Relaxed crystal structures

CaPd2Al3 (P6/mmm), relaxed in PBE:
{"group": "P6/mmm", "cell": {"a": 9.432, "c": 4.258}, "sites": [["Ca", "1a", 0, 0, 0], ["Ca", "2d", "1/3", "2/3", 0.5], ["Pd", "6l", 0.1839, 0.3678, 0], ["Al", "3f", 0.5, 0, 0], ["Al", "6k", 0.303, 0, 0.5]]}

CaPdIn2 (Cmcm), relaxed in PBE:
{"group": "Cmcm", "cell": {"a": 4.483, "b": 10.547, "c": 7.911}, "sites": [["Ca", "4c", 0, 0.4338, 0.25], ["Pd", "4c", 0, 0.7174, 0.25], ["In", "8f", 0, 0.1443, 0.0526]]}

Ca2PdGe3 (P6/mmm), relaxed in PBE:
{"group": "P6/mmm", "cell": {"a": 8.564, "c": 4.229}, "sites": [["Ca", "1a", 0, 0, 0], ["Ca", "3f", 0.5, 0, 0], ["Pd", "2d", "1/3", "2/3", 0.5], ["Ge", "6m", 0.1669, 0.3338, 0.5]]}

Ca2PdHg (Fm-3m), relaxed in PBE:
{"group": "Fm-3m", "cell": {"a": 7.34}, "sites": [["Pd", "4a", 0, 0, 0], ["Hg", "4b", 0.5, 0.5, 0.5], ["Ca", "8c", 0.25, 0.25, 0.25]]}

Ca2PdAu (Fm-3m), relaxed in PBE:
{"group": "Fm-3m", "cell": {"a": 7.192}, "sites": [["Pd", "4a", 0, 0, 0], ["Au", "4b", 0.5, 0.5, 0.5], ["Ca", "8c", 0.25, 0.25, 0.25]]}

Ca2PdAg (Fm-3m), relaxed in PBE:
{"group": "Fm-3m", "cell": {"a": 7.257}, "sites": [["Pd", "4a", 0, 0, 0], ["Ag", "4b", 0.5, 0.5, 0.5], ["Ca", "8c", 0.25, 0.25, 0.25]]}

Ca2PdSn (Fm-3m), relaxed in PBE:
{"group": "Fm-3m", "cell": {"a": 7.399}, "sites": [["Pd", "4a", 0, 0, 0], ["Sn", "4b", 0.5, 0.5, 0.5], ["Ca", "8c", 0.25, 0.25, 0.25]]}
